Relaxed structures: SiH on HfS2

In the stack, the two sheets are strained by up to about 3% to share a cell.

The stack (H24Hf13S26Si24), relaxed in r2SCAN+rVV10:
87
Lattice="13.2222 0 0 -6.6111 11.4508 0 0 0 23.2485" pbc="T T F"
S 7.629 0.294 7.018
S 4.068 1.175 7.018
S 0.508 2.056 7.017
S 10.171 2.936 7.018
S 6.611 3.817 7.017
S 3.051 4.697 7.018
S -0.509 5.579 7.018
S 9.154 6.46 7.018
S 5.594 7.34 7.018
S 2.035 8.22 7.018
S -1.524 9.103 7.018
S -5.085 9.983 7.017
S 4.576 10.864 7.017
Hf 0 0 8.436
Hf 9.662 0.881 8.438
Hf 6.103 1.762 8.438
Hf 2.543 2.643 8.438
Hf -1.017 3.523 8.438
Hf 8.645 4.404 8.438
Hf 5.086 5.285 8.438
Hf 1.526 6.166 8.44
Hf -2.034 7.046 8.439
Hf 7.629 7.927 8.437
Hf 4.068 8.808 8.437
Hf 0.508 9.689 8.439
Hf -3.051 10.57 8.437
S 6.105 9.394 9.848
S 2.031 0.59 9.85
S 11.693 1.464 9.854
S 8.136 2.349 9.862
S 4.577 3.231 9.861
S 1.013 4.111 9.86
S -2.544 4.991 9.862
S 7.122 5.872 9.859
S 3.563 6.75 9.86
S 0.001 7.635 9.862
S -3.556 8.519 9.854
S 2.544 10.272 9.859
S -1.017 11.161 9.86
H 2.516 0.168 12.538
H 9.125 0.172 12.533
H -0.789 2.08 12.535
H 5.82 2.078 12.532
H 2.516 3.987 12.532
H 9.125 3.987 12.532
H -0.791 5.895 12.53
H 5.817 5.896 12.533
H -4.099 7.801 12.536
H 2.512 7.805 12.532
H -0.792 9.71 12.532
H 5.818 9.714 12.539
Si 2.514 0.169 14.027
Si 9.125 0.171 14.024
Si -0.791 2.079 14.026
Si 5.819 2.078 14.022
Si 2.514 3.987 14.023
Si 9.124 3.987 14.023
Si -0.792 5.895 14.022
Si 5.818 5.895 14.024
Si -4.098 7.803 14.026
Si 2.513 7.805 14.023
Si -0.792 9.711 14.023
Si 5.818 9.713 14.029
Si 0.31 0.17 14.765
Si 6.921 0.17 14.763
Si 3.616 2.078 14.763
Si 10.227 2.078 14.763
Si 0.31 3.987 14.764
Si 6.921 3.987 14.763
Si -2.995 5.895 14.764
Si 3.615 5.896 14.764
Si 0.31 7.803 14.763
Si 6.92 7.803 14.764
Si -2.996 9.712 14.764
Si 3.614 9.713 14.764
H 0.31 0.17 16.255
H 6.921 0.17 16.254
H 3.616 2.079 16.254
H 10.227 2.079 16.254
H 0.31 3.987 16.254
H 6.921 3.987 16.254
H -2.995 5.895 16.254
H 3.615 5.896 16.254
H 0.31 7.804 16.254
H 6.921 7.804 16.255
H -2.995 9.712 16.254
H 3.615 9.712 16.254
